Relaxed structures from a DFT study of a free-standing (100) film of 6 cation layers cut from polar orthorhombic (Pca21) ZrO2; polar axis c, with 2 HF taken up on each face per 26 Å² cell

They can include metastable forms, forms that only their symmetry keeps from distorting, and reference structures, such as a clean host or a free molecule. Many lattices were held, and may come from another functional. Learned potentials proposed many of the starting structures, and made any amorphous part.

A film (4 F, 4 H, 24 O and 12 Zr atoms), relaxed in r2SCAN+rVV10:
44
Lattice="5.0622 0 0 0 5.0847 0 0 0 31.1" pbc="T T F"
H 2.209 1.898 7.002
F 0.318 3.557 7.045
H 3.711 4.386 7.31
O 2.556 2.365 7.769
O 3.045 4.913 7.786
F 0.452 0.671 8.373
Zr 1.374 3.805 8.707
Zr 3.673 1.258 9.194
O 4.737 3.093 9.635
O 2.262 5.084 10.227
O 2.366 2.538 10.36
O 4.677 0.555 10.913
Zr 3.714 3.798 11.426
Zr 1.352 1.252 11.767
O 0.354 3.098 12.291
O 2.731 5.068 12.833
O 2.721 2.525 13.001
O 0.36 0.555 13.534
Zr 1.353 3.792 14.068
Zr 3.708 1.249 14.396
O 4.702 3.098 14.928
O 2.334 5.069 15.462
O 2.334 2.526 15.638
O 4.702 0.556 16.172
Zr 3.708 3.792 16.704
Zr 1.353 1.251 17.032
O 0.361 3.099 17.565
O 2.721 5.069 18.098
O 2.732 2.527 18.267
O 0.354 0.558 18.81
Zr 1.353 3.797 19.333
Zr 3.715 1.259 19.674
O 4.678 3.101 20.187
O 2.368 0 20.74
O 2.263 2.546 20.873
O 4.738 0.556 21.467
Zr 3.675 3.806 21.906
Zr 1.375 1.268 22.393
F 0.454 3.221 22.726
O 3.047 2.377 23.314
O 2.558 4.914 23.331
H 3.713 1.85 23.791
F 0.322 1.026 24.058
H 2.211 4.447 24.098

A film (4 F, 4 H, 24 O and 12 Zr atoms), relaxed in r2SCAN+rVV10:
44
Lattice="5.0622 0 0 0 5.0847 0 0 0 31" pbc="T T F"
F 0.346 3.488 6.975
H 3.664 4.382 7.221
H 0.624 0.928 7.321
F 2.635 2.423 7.719
O 3.014 4.917 7.705
O 0.502 0.728 8.26
Zr 1.359 3.798 8.649
Zr 3.672 1.241 9.12
O 4.706 3.132 9.571
O 2.266 5.06 10.174
O 2.344 2.518 10.282
O 4.677 0.567 10.813
Zr 3.7 3.787 11.348
Zr 1.351 1.245 11.696
O 0.351 3.099 12.217
O 2.733 5.067 12.765
O 2.717 2.521 12.924
O 0.354 0.552 13.456
Zr 1.346 3.788 13.992
Zr 3.702 1.245 14.324
O 4.696 3.095 14.854
O 2.327 5.066 15.39
O 2.329 2.523 15.562
O 4.697 0.553 16.098
Zr 3.702 3.789 16.63
Zr 1.348 1.248 16.959
O 0.356 3.096 17.492
O 2.717 5.066 18.025
O 2.727 2.524 18.193
O 0.35 0.555 18.736
Zr 1.349 3.794 19.259
Zr 3.711 1.256 19.601
O 4.674 3.098 20.114
O 2.363 5.082 20.667
O 2.259 2.543 20.8
O 4.733 0.553 21.393
Zr 3.67 3.803 21.833
Zr 1.371 1.265 22.32
F 0.45 3.218 22.653
O 3.042 2.374 23.241
O 2.554 4.911 23.258
H 3.708 1.848 23.718
F 0.316 1.022 23.984
H 2.207 4.444 24.025

A film (4 F, 4 H, 24 O and 12 Zr atoms), relaxed in r2SCAN+rVV10:
44
Lattice="5.0622 0 0 0 5.0847 0 0 0 31.1" pbc="T T F"
F 0.333 3.443 7.02
H 3.416 3.062 7.208
H 0.539 0.876 7.336
O 2.788 2.543 7.74
F 2.933 5.018 7.74
O 0.47 0.715 8.288
Zr 1.343 3.781 8.689
Zr 3.659 1.26 9.169
O 4.74 3.12 9.648
O 2.291 5.044 10.199
O 2.351 2.507 10.343
O 4.694 0.564 10.866
Zr 3.713 3.787 11.406
Zr 1.356 1.238 11.747
O 0.359 3.089 12.279
O 2.739 5.063 12.811
O 2.728 2.518 12.981
O 0.362 0.543 13.511
Zr 1.357 3.783 14.047
Zr 3.713 1.243 14.378
O 4.708 3.089 14.913
O 2.34 5.063 15.441
O 2.339 2.52 15.619
O 4.708 0.548 16.153
Zr 3.713 3.786 16.685
Zr 1.358 1.245 17.013
O 0.366 3.092 17.548
O 2.726 5.063 18.079
O 2.737 2.521 18.249
O 0.359 0.551 18.791
Zr 1.359 3.791 19.315
Zr 3.721 1.253 19.656
O 4.684 3.095 20.17
O 2.373 5.079 20.722
O 2.268 2.54 20.855
O 4.743 0.551 21.449
Zr 3.68 3.8 21.888
Zr 1.38 1.263 22.376
F 0.46 3.215 22.708
O 3.052 2.371 23.297
O 2.563 4.908 23.313
H 3.718 1.845 23.774
F 0.327 1.021 24.041
H 2.215 4.441 24.08
